Relaxed surfaces of Ho2W3O12 (R-3c)

Miller indices refer to the conventional cell with roughly a = 10.0 Å, c = 25.7 Å. A slab's termination, or an adsorbate's site, needn't be the most stable one. Unless it was free, the lattice is the bulk crystal's, which may come from another functional.

A (01-12) slab (8 Ho, 48 O and 12 W atoms), relaxed in r2SCAN:
68
Lattice="9.9641 0 0 0 10.3127 0 0 0 29.4922" pbc="T T F"
O 4.198 1.978 7.702
O 0.784 7.134 7.702
W 3.489 1.356 9.127
O 1.713 1.693 9.124
W 1.493 6.512 9.127
O 3.269 6.849 9.124
O 1.17 4.739 9.226
O 3.812 9.896 9.226
Ho 0.12 2.948 9.843
Ho 4.862 8.105 9.843
O 8.235 4.225 9.941
O 6.711 9.381 9.941
O 8.711 1.201 10.059
O 6.236 6.358 10.059
O 4.237 2.168 10.546
O 0.745 7.325 10.546
W 7.714 0.076 11.006
W 7.233 5.232 11.006
O 0.606 3.151 11.927
O 4.376 8.307 11.927
O 6.194 4.185 11.995
O 8.753 9.341 11.995
O 6.65 1.005 12.078
O 8.296 6.162 12.078
Ho 4.975 2.422 12.583
Ho 0.007 7.578 12.583
O 3.792 0.564 13.146
O 1.19 5.72 13.146
O 3.189 3.632 13.173
O 1.794 8.789 13.173
W 1.453 3.977 13.273
W 3.529 9.133 13.273
O 5.791 2.448 14.68
O 9.155 7.605 14.68
O 0.809 3.394 14.812
O 4.173 8.55 14.812
W 6.435 1.865 16.219
W 8.511 7.021 16.219
O 6.172 0.122 16.346
O 8.171 2.209 16.319
O 8.774 5.278 16.346
O 6.776 7.366 16.319
Ho 9.957 3.42 16.909
Ho 4.989 8.576 16.909
O 1.668 4.836 17.415
O 3.314 9.993 17.415
O 1.211 1.657 17.497
O 3.771 6.814 17.497
O 5.588 2.691 17.566
O 9.358 7.847 17.566
W 2.251 0.61 18.486
W 2.731 5.766 18.486
O 9.219 3.674 18.946
O 5.727 8.83 18.946
O 3.728 4.64 19.433
O 1.254 9.797 19.433
O 3.253 1.617 19.551
Ho 5.102 2.893 19.649
O 1.729 6.773 19.551
Ho 9.844 8.05 19.649
O 6.152 1.102 20.266
O 8.794 6.259 20.266
O 6.695 4.149 20.368
W 8.471 4.486 20.365
O 8.251 9.305 20.368
W 6.475 9.642 20.365
O 9.181 3.864 21.791
O 5.766 9.02 21.791
